Relaxed structures: R-3m CaCN2(01-12) on I4/mmm Ba2ZnN2(001)

5 cells of CaCN2(01-12) on 6 of Ba2ZnN2(001), with [4-3-11] along [2-10]; the film is strained by +3.4% and +1.1% in the plane and −2.1% along its normal. The learned potential PET-MAD placed the film on the substrate, for up to three pairs of terminations. DFT then relaxed up to 6 Å on each side of the interface, with the rest of the substrate held and the rest of the film rigid, and the same atoms of each slab alone.

The interface (48 Ba, 35 C, 35 Ca, 118 N and 24 Zn atoms), relaxed in r2SCAN+rVV10:
260
Lattice="4.1458 8.2916 0 -8.2916 8.2916 0 0 0 57.6" pbc="T T F"
Ba -4.135 4.144 6.694
Ba 0.011 4.144 6.694
Ba -8.281 8.29 6.694
Ba -4.135 8.29 6.694
Ba 0.011 8.29 6.694
Ba -4.135 12.436 6.694
N -2.063 2.071 7.081
N -6.208 6.216 7.081
N -2.063 6.216 7.081
N 2.083 6.216 7.081
N -6.208 10.362 7.081
N -2.063 10.362 7.081
Zn -2.07 2.073 8.886
Zn -6.216 6.219 8.886
Zn -2.07 6.219 8.886
Zn 2.076 6.219 8.886
Zn -6.216 10.364 8.886
Zn -2.07 10.364 8.886
N -2.077 2.079 10.704
N -6.223 6.224 10.704
N -2.077 6.224 10.704
N 2.069 6.224 10.704
N -6.223 10.37 10.704
N -2.077 10.37 10.704
Ba -0.003 4.145 10.844
Ba -4.148 8.291 10.844
Ba -0.003 8.291 10.844
Ba 4.143 8.291 10.844
Ba -4.148 12.436 10.844
Ba -0.003 12.436 10.844
Ba -2.073 2.073 13.278
Ba -6.219 6.219 13.278
Ba -2.073 6.219 13.278
Ba 2.073 6.219 13.278
Ba -6.219 10.364 13.278
Ba -2.073 10.364 13.278
N 0 0 13.46
N -4.146 4.146 13.46
N 0 4.146 13.46
N -4.146 8.291 13.46
N 0 8.292 13.46
N -4.146 12.437 13.46
Zn 0 0 15.284
Zn -4.146 4.146 15.284
Zn 0 4.146 15.284
Zn -4.146 8.291 15.284
Zn 0 8.292 15.284
Zn -4.146 12.437 15.284
N 0 0 17.108
N -4.146 4.146 17.108
N 0 4.146 17.108
N -4.146 8.291 17.108
N 0 8.292 17.108
N -4.146 12.437 17.108
Ba -2.073 2.073 17.29
Ba -6.219 6.219 17.29
Ba -2.073 6.219 17.29
Ba 2.073 6.219 17.29
Ba -6.219 10.364 17.29
Ba -2.073 10.364 17.29
Ba 0 0 19.735
Ba -4.146 4.146 19.735
Ba 0 4.146 19.735
Ba -4.146 8.292 19.735
Ba 0 8.292 19.735
Ba -4.146 12.437 19.735
N -2.073 2.073 19.917
N -6.219 6.219 19.917
N -2.073 6.219 19.917
N 2.073 6.219 19.917
N -6.219 10.364 19.917
N -2.073 10.364 19.917
Zn -2.073 2.073 21.741
Zn -6.219 6.219 21.741
Zn -2.073 6.219 21.741
Zn 2.073 6.219 21.741
Zn -6.219 10.364 21.741
Zn -2.073 10.364 21.741
N -2.073 2.073 23.566
N -6.219 6.219 23.566
N -2.073 6.219 23.566
N 2.073 6.219 23.566
N -6.219 10.364 23.566
N -2.073 10.364 23.566
Ba 0 0 23.747
Ba -4.146 4.146 23.747
Ba 0 4.146 23.747
Ba -4.146 8.291 23.747
Ba 0 8.292 23.747
Ba -4.146 12.437 23.747
Ba -6.211 6.242 26.249
Ba -2.054 6.233 26.218
Ba 2.11 6.251 26.244
N -4.208 8.18 26.225
Ba -6.241 10.389 26.192
N 0.041 4.081 26.259
Ba -2.063 10.387 26.26
Ba 2.056 10.376 26.26
N -4.099 12.375 26.299
N 0 8.227 26.366
N 0.011 0.023 26.73
N -0.029 12.4 26.759
Zn -0.138 4.264 28.048
Zn -4.026 8.363 27.998
Zn -4.241 12.526 28.095
Zn 0.203 8.287 28.183
Zn -8.086 8.544 28.536
Zn -0.238 12.481 28.568
N -0.581 4.63 29.745
N -3.588 8.703 29.692
N -4.584 12.823 29.839
N 0.545 8.483 29.956
Ba -2.587 6.276 30.249
Ba -1.734 2.214 30.286
Ba -5.547 10.322 30.275
Ba 1.524 5.93 30.447
N -7.802 8.87 30.37
N -0.416 12.664 30.43
Ba -2.654 14.438 30.394
Ba -1.494 9.993 30.522
Ca -0.597 12.886 32.849
N -3.805 6.926 32.872
Ca -7.499 9.416 32.851
N -6.483 11.803 32.886
C -4.37 8.002 33.037
N -1.501 1.882 33.081
N -2.975 13.559 33.082
C 1.299 4.575 33.197
N -4.952 9.081 33.237
C -1.942 2.996 33.324
Ca 1.655 8.027 33.321
N -0.684 8.524 33.272
Ca -4.097 11.444 33.319
C -3.651 14.548 33.329
C -1.22 9.608 33.415
N -2.408 4.115 33.543
N 0.804 5.686 33.469
Ca -1.558 6.348 33.533
N -1.76 10.719 33.483
N -4.325 15.558 33.545
N -7.395 9.674 35.516
N -0.724 13.027 35.597
N 1.691 8.009 35.723
N -4.11 11.335 35.69
C 0.383 2.417 35.932
N -1.57 6.362 35.862
Ca -5.052 9.059 35.906
Ca -2.546 4.087 36.021
Ca 0.812 5.716 36.022
C -5.411 5.772 35.966
Ca -1.709 10.817 35.993
C -4.615 12.397 36.05
Ca -4.185 15.749 35.994
C -2.111 7.438 36.121
C 1.169 9.07 36.058
N -5.955 6.816 36.343
N -0.133 3.457 36.354
N -2.653 8.511 36.367
N 0.648 10.135 36.382
N -5.119 13.462 36.394
N -2.628 4.262 38.409
N 0.688 5.92 38.409
N -5.116 9.236 38.409
N -1.799 10.895 38.409
N -4.287 15.87 38.409
Ca -0.213 3.652 38.838
C -3.114 5.311 38.838
Ca -6.017 6.968 38.838
C 0.203 6.97 38.838
Ca -2.701 8.627 38.838
C 3.519 8.628 38.838
C -5.601 10.286 38.838
Ca 0.616 10.285 38.838
C -2.285 11.945 38.838
Ca -5.188 13.602 38.838
N -1.113 1.386 39.267
N -3.6 6.361 39.267
N -0.283 8.019 39.267
N -6.087 11.336 39.267
N -2.771 12.994 39.267
N -0.392 3.935 41.266
N -6.196 7.251 41.266
N -2.88 8.91 41.266
N 0.437 10.568 41.266
N -5.367 13.885 41.266
Ca -1.294 1.667 41.696
C -0.878 4.984 41.695
Ca -3.781 6.642 41.696
C 2.439 6.643 41.695
C -6.682 8.301 41.695
Ca -0.464 8.3 41.696
C -3.365 9.96 41.695
Ca -6.269 11.617 41.696
C -0.048 11.618 41.695
Ca -2.952 13.275 41.696
N -1.364 6.034 42.125
N 1.953 7.692 42.125
N -7.168 9.351 42.125
N -3.851 11.009 42.125
N -0.535 12.667 42.125
N -1.472 1.95 44.123
N -3.96 6.924 44.123
N -0.643 8.583 44.123
N -6.447 11.899 44.123
N -3.131 13.558 44.123
C -1.958 2.999 44.553
C 1.359 4.658 44.553
Ca -1.545 6.315 44.553
C -4.445 7.974 44.553
Ca 1.772 7.973 44.553
Ca -7.349 9.631 44.553
C -1.129 9.633 44.553
Ca -4.032 11.29 44.553
Ca -0.716 12.948 44.553
C -3.616 14.607 44.553
N -2.444 4.049 44.982
N 0.873 5.707 44.982
N -4.931 9.024 44.982
N -1.615 10.682 44.982
N -4.102 15.657 44.982
N -1.613 6.505 47.022
N 1.704 8.164 47.022
N -7.417 9.822 47.022
N -4.1 11.48 47.022
N -0.783 13.139 47.022
C 0.352 2.577 47.393
Ca -2.551 4.238 47.447
C -5.452 5.894 47.393
Ca 0.766 5.896 47.447
C -2.135 7.552 47.393
Ca -5.038 9.213 47.447
C 1.181 9.21 47.393
Ca -1.722 10.871 47.447
C -4.623 12.527 47.393
Ca -4.209 15.846 47.447
N -0.173 3.624 47.759
N -5.977 6.941 47.759
N -2.66 8.599 47.759
N 0.657 10.258 47.759
N -5.147 13.574 47.759
N -2.577 4.292 49.971
N 0.739 5.95 49.971
N -5.065 9.267 49.971
N -1.748 10.925 49.971
N -4.236 15.9 49.971
Ca -0.19 3.662 50.17
Ca -5.994 6.979 50.17
Ca -2.677 8.637 50.17
Ca 0.639 10.296 50.17
Ca -5.165 13.612 50.17
C -3.118 5.375 50.251
C 0.199 7.033 50.251
C 3.516 8.691 50.251
C -5.605 10.35 50.251
C -2.288 12.008 50.251
N -1.167 1.467 50.492
N -3.654 6.442 50.492
N -0.338 8.101 50.492
N -6.142 11.417 50.492
N -2.825 13.076 50.492

The strained slab of R-3m CaCN2(01-12) alone (35 C, 35 Ca and 70 N atoms), relaxed in r2SCAN+rVV10:
140
Lattice="4.1458 8.2916 0 -8.2916 8.2916 0 0 0 30.72" pbc="T T F"
N -1.412 1.924 6.641
N -3.899 6.899 6.641
N -0.583 8.558 6.641
N -6.387 11.874 6.641
N -3.07 13.533 6.641
C -1.949 2.998 6.863
C 1.368 4.657 6.863
Ca -1.562 6.371 6.924
C -4.436 7.973 6.863
Ca 1.755 8.029 6.924
C -1.12 9.632 6.863
Ca -7.366 9.687 6.924
Ca -4.049 11.346 6.924
Ca -0.733 13.004 6.924
C -3.607 14.607 6.862
N -2.493 4.087 7.112
N 0.824 5.745 7.112
N -4.98 9.062 7.112
N -1.663 10.72 7.112
N -4.151 15.695 7.112
N -1.57 6.388 9.327
N 1.747 8.047 9.327
N -7.374 9.705 9.327
N -4.057 11.363 9.327
N -0.741 13.021 9.327
Ca -2.506 4.118 9.627
Ca 0.811 5.776 9.627
Ca -4.993 9.093 9.627
Ca -1.676 10.751 9.627
Ca -4.164 15.726 9.627
C 0.393 2.466 9.686
C -5.411 5.783 9.686
C -2.094 7.441 9.686
C 1.222 9.099 9.686
C -4.582 12.416 9.686
N -0.132 3.52 10.039
N -5.936 6.837 10.039
N -2.619 8.495 10.039
N 0.697 10.153 10.039
N -5.107 13.47 10.039
N -2.617 4.314 12.071
N 0.7 5.973 12.071
N -5.104 9.289 12.071
N -1.788 10.947 12.071
N -4.275 15.922 12.071
Ca -0.202 3.705 12.5
C -3.102 5.364 12.5
Ca -6.006 7.021 12.5
C 0.214 7.022 12.5
Ca -2.689 8.68 12.5
C 3.531 8.681 12.5
C -5.59 10.339 12.5
Ca 0.628 10.338 12.5
C -2.273 11.997 12.5
Ca -5.176 13.654 12.5
N -1.101 1.439 12.93
N -3.588 6.413 12.93
N -0.272 8.072 12.93
N -6.076 11.388 12.93
N -2.759 13.047 12.93
N -0.38 3.987 14.928
N -6.185 7.304 14.928
N -2.868 8.962 14.928
N 0.449 10.621 14.928
N -5.355 13.937 14.928
Ca -1.282 1.719 15.358
C -0.866 5.037 15.358
Ca -3.769 6.694 15.358
C 2.451 6.696 15.358
C -6.67 8.354 15.358
Ca -0.453 8.353 15.358
C -3.353 10.012 15.358
Ca -6.257 11.669 15.358
C -0.037 11.671 15.358
Ca -2.94 13.328 15.358
N -1.352 6.087 15.787
N 1.965 7.745 15.787
N -7.156 9.403 15.787
N -3.84 11.062 15.787
N -0.523 12.72 15.787
N -1.461 2.002 17.786
N -3.948 6.977 17.786
N -0.632 8.635 17.786
N -6.436 11.952 17.786
N -3.119 13.61 17.786
C -1.946 3.052 18.215
C 1.37 4.71 18.215
Ca -1.533 6.367 18.215
C -4.434 8.027 18.215
Ca 1.784 8.026 18.215
Ca -7.337 9.684 18.215
C -1.117 9.685 18.215
Ca -4.02 11.342 18.215
Ca -0.704 13.001 18.215
C -3.604 14.66 18.215
N -2.432 4.101 18.645
N 0.884 5.76 18.645
N -4.92 9.076 18.645
N -1.603 10.735 18.645
N -4.091 15.71 18.645
N -1.601 6.558 20.684
N 1.716 8.216 20.684
N -7.405 9.875 20.684
N -4.088 11.533 20.684
N -0.772 13.191 20.684
C 0.364 2.63 21.055
Ca -2.539 4.291 21.109
C -5.44 5.947 21.055
Ca 0.777 5.949 21.109
C -2.124 7.605 21.055
Ca -5.027 9.266 21.109
C 1.193 9.263 21.055
Ca -1.71 10.924 21.109
C -4.611 12.58 21.055
Ca -4.197 15.899 21.109
N -0.161 3.677 21.422
N -5.965 6.994 21.422
N -2.648 8.652 21.422
N 0.668 10.31 21.422
N -5.136 13.627 21.422
N -2.566 4.345 23.634
N 0.751 6.003 23.634
N -5.053 9.32 23.634
N -1.736 10.978 23.634
N -4.224 15.953 23.634
Ca -0.178 3.715 23.832
Ca -5.982 7.032 23.832
Ca -2.666 8.69 23.832
Ca 0.651 10.348 23.832
Ca -5.153 13.665 23.832
C -3.106 5.427 23.913
C 0.211 7.086 23.913
C 3.527 8.744 23.913
C -5.593 10.402 23.913
C -2.277 12.06 23.913
N -1.155 1.52 24.154
N -3.643 6.495 24.154
N -0.326 8.153 24.154
N -6.13 11.47 24.154
N -2.814 13.128 24.154
